Relaxed structures: P21/m TaSe3(10-1) on P-3m1 CaZn2As2(0001)

2 cells of TaSe3(10-1) on 6 of CaZn2As2(0001), with [010] along [1-100]; the film is strained by +1.8% and +1.6% in the plane and −1.1% along its normal. The learned potential PET-MAD placed the film on the substrate, for up to three pairs of terminations. DFT then relaxed up to 6 Å on each side of the interface, with the rest of the substrate held and the rest of the film rigid, and the same atoms of each slab alone.

The interface (48 As, 24 Ca, 48 Se, 16 Ta and 48 Zn atoms), relaxed in r2SCAN+rVV10:
184
Lattice="0 7.1596 0 -12.4007 0 0 0 0 56" pbc="T T F"
Zn -10.334 1.195 6.614
Zn -6.2 1.195 6.614
Zn -2.067 1.195 6.614
Zn -8.267 4.774 6.614
Zn -4.133 4.774 6.614
Zn 0 4.774 6.614
As -8.27 2.387 6.987
As -4.136 2.387 6.987
As -0.003 2.387 6.987
As -10.337 5.967 6.987
As -6.203 5.967 6.987
As -2.07 5.967 6.987
Ca -12.398 0.005 8.927
Ca -8.265 0.005 8.927
Ca -4.131 0.005 8.927
Ca -10.332 3.585 8.927
Ca -6.198 3.585 8.927
Ca -2.064 3.585 8.927
As -10.334 1.193 10.728
As -6.2 1.193 10.728
As -2.067 1.193 10.728
As -8.267 4.773 10.728
As -4.134 4.773 10.728
As 0 4.773 10.728
Zn -8.267 2.386 11.495
Zn -4.134 2.386 11.495
Zn 0 2.386 11.495
Zn -10.334 5.966 11.495
Zn -6.2 5.966 11.495
Zn -2.067 5.966 11.495
Zn -10.334 1.193 13.309
Zn -6.2 1.193 13.309
Zn -2.067 1.193 13.309
Zn -8.267 4.773 13.309
Zn -4.134 4.773 13.309
Zn 0 4.773 13.309
As -8.267 2.386 14.082
As -4.134 2.386 14.082
As 0 2.386 14.082
As -10.334 5.966 14.082
As -6.2 5.966 14.082
As -2.067 5.966 14.082
Ca -8.267 0 15.884
Ca -4.134 0 15.884
Ca 0 0 15.884
Ca -10.334 3.58 15.884
Ca -6.2 3.58 15.884
Ca -2.067 3.58 15.884
As -10.334 1.193 17.686
As -6.2 1.193 17.686
As -2.067 1.193 17.686
As -8.267 4.773 17.686
As -4.134 4.773 17.686
As 0 4.773 17.686
Zn -8.267 2.386 18.458
Zn -4.134 2.386 18.458
Zn 0 2.386 18.458
Zn -10.334 5.966 18.458
Zn -6.2 5.966 18.458
Zn -2.067 5.966 18.458
Zn -10.334 1.193 20.272
Zn -6.2 1.193 20.272
Zn -2.067 1.193 20.272
Zn -8.267 4.773 20.272
Zn -4.134 4.773 20.272
Zn 0 4.773 20.272
As -8.267 2.386 21.045
As -4.134 2.386 21.045
As 0 2.386 21.045
As -10.334 5.966 21.045
As -6.2 5.966 21.045
As -2.067 5.966 21.045
Ca -8.267 0 22.847
Ca -4.134 0 22.847
Ca 0 0 22.847
Ca -10.334 3.58 22.847
Ca -6.2 3.58 22.847
Ca -2.067 3.58 22.847
As -10.334 1.193 24.649
As -6.2 1.193 24.649
As -2.067 1.193 24.649
As -8.267 4.773 24.649
As -4.134 4.773 24.649
As 0 4.773 24.649
Zn -8.267 2.386 25.421
Zn -4.134 2.386 25.421
Zn 0 2.386 25.421
Zn -10.334 5.966 25.421
Zn -6.2 5.966 25.421
Zn -2.067 5.966 25.421
Zn -10.334 1.193 27.235
Zn -6.2 1.193 27.235
Zn -2.067 1.193 27.235
Zn -8.267 4.773 27.235
Zn -4.134 4.773 27.235
Zn 0 4.773 27.235
As -12.394 2.384 27.989
As -8.275 2.378 28.005
As -4.138 2.389 27.983
As -10.327 5.958 28
As -6.212 5.961 27.996
As -2.065 5.97 27.981
Ca -4.158 0.008 29.772
Ca -6.233 3.554 29.814
Ca -2.053 3.597 29.77
Ca -12.368 7.154 29.8
Ca -10.338 3.572 29.855
Ca -8.28 7.153 29.86
As -2.057 1.194 31.495
As -4.157 4.764 31.536
As 0 4.781 31.678
As -10.355 1.193 31.788
As -6.201 1.185 31.794
As -8.275 4.762 31.815
Zn -4.112 2.389 32.117
Zn -6.191 5.947 32.145
Zn -2.089 5.984 32.116
Zn -8.276 2.37 32.233
Zn -0.047 2.391 32.233
Zn -10.338 5.966 32.265
Se -3.146 6.294 34.512
Se -3.128 2.69 34.557
Se -0.5 2.68 34.917
Se -0.503 6.296 34.96
Se -10.312 2.692 35.554
Se -10.346 6.267 35.553
Ta -2.114 4.507 36.122
Ta -2.106 0.905 36.153
Se -4.869 0.908 36.546
Se -4.87 4.496 36.54
Se -7.642 2.695 36.576
Se -7.655 6.271 36.569
Ta -9.464 0.905 37.335
Ta -9.465 4.476 37.342
Se -12.291 0.904 37.74
Se -12.294 4.477 37.734
Se -2.59 2.71 38.044
Se -2.598 6.275 38.047
Ta -5.459 2.705 38.431
Ta -5.467 6.285 38.434
Se -7.307 0.91 39.158
Se -10.049 2.686 39.229
Se -7.306 4.486 39.161
Se -10.051 6.268 39.224
Ta -0.374 2.686 39.641
Ta -0.374 6.266 39.641
Se -4.564 0.93 40.166
Se -4.564 4.509 40.166
Se -1.908 0.926 40.886
Se -1.908 4.505 40.886
Se -11.846 0.858 41.324
Se -11.846 4.438 41.324
Se -8.691 2.756 42.532
Se -8.691 6.336 42.532
Se -6.242 2.691 42.967
Se -6.242 6.27 42.967
Se -3.571 2.693 43.694
Se -3.571 6.273 43.694
Ta -7.768 0.927 44.22
Ta -7.768 4.507 44.22
Se -10.485 0.93 44.63
Se -10.485 4.51 44.63
Se -0.847 2.708 44.677
Se -0.847 6.288 44.677
Ta -2.68 0.911 45.41
Ta -2.68 4.491 45.41
Se -5.533 0.914 45.802
Se -5.533 4.494 45.802
Se -8.234 2.716 46.124
Se -8.234 6.296 46.124
Ta -11.099 2.713 46.512
Ta -11.099 6.293 46.512
Se -0.533 0.921 47.224
Se -0.533 4.5 47.224
Se -3.279 2.703 47.309
Se -3.279 6.282 47.309
Ta -6.009 2.704 47.703
Ta -6.009 6.283 47.703
Se -10.223 0.927 48.232
Se -10.223 4.507 48.232
Se -7.55 0.917 48.961
Se -7.55 4.497 48.961
Se -5.083 0.914 49.402
Se -5.083 4.494 49.402

The strained slab of P21/m TaSe3(10-1) alone (48 Se and 16 Ta atoms), relaxed in r2SCAN+rVV10:
64
Lattice="0 7.1596 0 -12.4007 0 0 0 0 28" pbc="T T F"
Se -3.107 2.695 6.55
Se -3.107 6.275 6.55
Se -0.567 2.69 6.98
Se -0.567 6.27 6.98
Se -10.346 2.683 7.689
Se -10.346 6.262 7.689
Ta -2.14 0.903 8.191
Ta -2.14 4.483 8.191
Se -4.885 0.906 8.6
Se -4.885 4.486 8.6
Se -7.643 2.688 8.704
Se -7.643 6.268 8.704
Ta -9.471 0.894 9.433
Ta -9.471 4.474 9.433
Se -12.321 0.893 9.81
Se -12.321 4.473 9.81
Se -2.618 2.695 10.109
Se -2.618 6.275 10.109
Ta -5.475 2.699 10.506
Ta -5.475 6.279 10.506
Se -7.309 0.903 11.252
Se -10.075 2.68 11.322
Se -7.309 4.482 11.252
Se -10.075 6.26 11.322
Ta -0.393 2.679 11.715
Ta -0.393 6.259 11.715
Se -4.582 0.923 12.24
Se -4.582 4.502 12.24
Se -1.926 0.919 12.96
Se -1.926 4.498 12.96
Se -11.864 0.851 13.398
Se -11.864 4.431 13.398
Se -8.709 2.749 14.606
Se -8.709 6.329 14.606
Se -6.26 2.684 15.041
Se -6.26 6.263 15.041
Se -3.59 2.686 15.767
Se -3.59 6.266 15.767
Ta -7.787 0.92 16.294
Ta -7.787 4.5 16.294
Se -10.504 0.923 16.704
Se -10.504 4.503 16.704
Se -0.865 2.701 16.751
Se -0.865 6.281 16.751
Ta -2.698 0.904 17.484
Ta -2.698 4.484 17.484
Se -5.551 0.907 17.876
Se -5.551 4.487 17.876
Se -8.253 2.709 18.198
Se -8.253 6.289 18.198
Ta -11.118 2.706 18.586
Ta -11.118 6.286 18.586
Se -0.552 0.914 19.298
Se -0.552 4.494 19.298
Se -3.297 2.696 19.382
Se -3.297 6.275 19.382
Ta -6.027 2.697 19.777
Ta -6.027 6.276 19.777
Se -10.242 0.92 20.306
Se -10.242 4.5 20.306
Se -7.569 0.91 21.034
Se -7.569 4.49 21.034
Se -5.101 0.907 21.476
Se -5.101 4.487 21.476
